Relaxed structures: In0.9375Ga0.0625As0.9375Sb0.0625/In0.3125Al0.6875As0.375Sb0.625 on InP(001)

Each layer is strained to the substrate's lattice, and an alloy is one quasirandom cell.

A superlattice of the two layers (Al18As34GaIn29Sb14), relaxed in r2SCAN:
96
Lattice="8.3226 0 0 0 8.3226 0 0 0 37.8025" pbc="T T T"
In 4.153 4.126 0.645
In 4.153 0.035 0.652
In 0.03 4.058 0.737
In 0.03 0.1 0.786
As 2.142 0.019 2.335
As 6.202 0.032 2.302
As 2.121 4.141 2.294
As 6.223 4.127 2.261
In 2.149 2.102 3.92
In 6.185 2.101 3.909
In 2.114 6.221 3.891
In 6.221 6.22 3.854
As 0.003 2.08 5.402
As 8.319 6.243 5.43
As 4.176 6.14 5.538
As 4.169 2.172 5.59
In 0.004 0.022 6.998
In 0.003 4.14 6.998
Ga 4.165 4.167 7.049
In 4.165 8.303 7.055
As 2.162 4.137 8.515
As 6.166 4.135 8.51
As 2.062 0.023 8.613
As 6.268 0.024 8.607
In 2.023 6.215 10.115
In 6.302 6.215 10.102
In 2.106 2.105 10.216
In 6.22 2.105 10.203
As 4.171 2.085 11.845
As 8.316 2.103 11.787
Sb 4.17 6.244 11.835
As 8.317 6.218 11.767
In 8.307 4.169 13.404
In 8.308 8.313 13.362
In 4.176 0.085 13.534
In 4.178 4.083 13.532
As 2.03 0.009 15.019
As 2.042 4.153 15.029
As 6.293 0 15.074
As 6.281 4.163 15.087
In 2.026 2.081 16.611
In 2.071 6.243 16.605
In 6.285 2.079 16.669
In 6.251 6.244 16.702
As 4.128 2.08 18.179
As 0.023 2.09 18.297
As 0.05 6.236 18.298
As 4.113 6.242 18.264
Al 0.096 0.011 19.639
Al 4.065 0.042 19.578
Al 4.065 4.119 19.584
Al 0.091 4.153 19.676
Sb 6.218 0.026 21.116
As 2.104 0.114 21.066
As 2.117 4.049 21.096
Sb 6.197 4.139 21.156
Al 2.106 2.064 22.615
In 2.157 6.257 22.558
Al 6.105 6.264 22.69
Al 6.227 2.062 22.784
As 0.039 2.069 24.042
As 4.133 1.995 24.134
Sb 8.234 6.239 24.179
As 4.213 6.342 24.213
Al 4.182 0.021 25.655
In 4.186 4.155 25.686
In 8.296 0.131 25.816
In 8.289 4.016 25.801
Sb 2.213 8.282 27.392
Sb 6.099 0.054 27.512
Sb 2.111 4.209 27.493
Sb 6.195 4.109 27.617
Al 2.102 6.276 29.074
Al 6.23 6.27 29.123
In 2.188 2.054 29.19
Al 6.089 2.054 29.249
Sb 0.038 6.266 30.72
As 4.221 2.075 30.831
Sb 8.243 2.059 30.777
Sb 4.136 6.246 30.753
Al 4.098 0.108 32.285
Al 4.099 4.051 32.279
Al 0.084 4.162 32.346
Al 0.085 0 32.389
As 2.123 0.135 33.765
As 2.113 4.025 33.751
Sb 6.217 0.016 33.88
Sb 6.227 4.144 33.87
In 2.18 6.239 35.204
Al 2.088 2.08 35.321
Al 6.113 6.241 35.445
Al 6.266 2.08 35.518
As 0.064 2.066 36.814
As 4.128 2.081 36.782
As 4.182 6.243 36.901
Sb 8.291 6.254 36.884
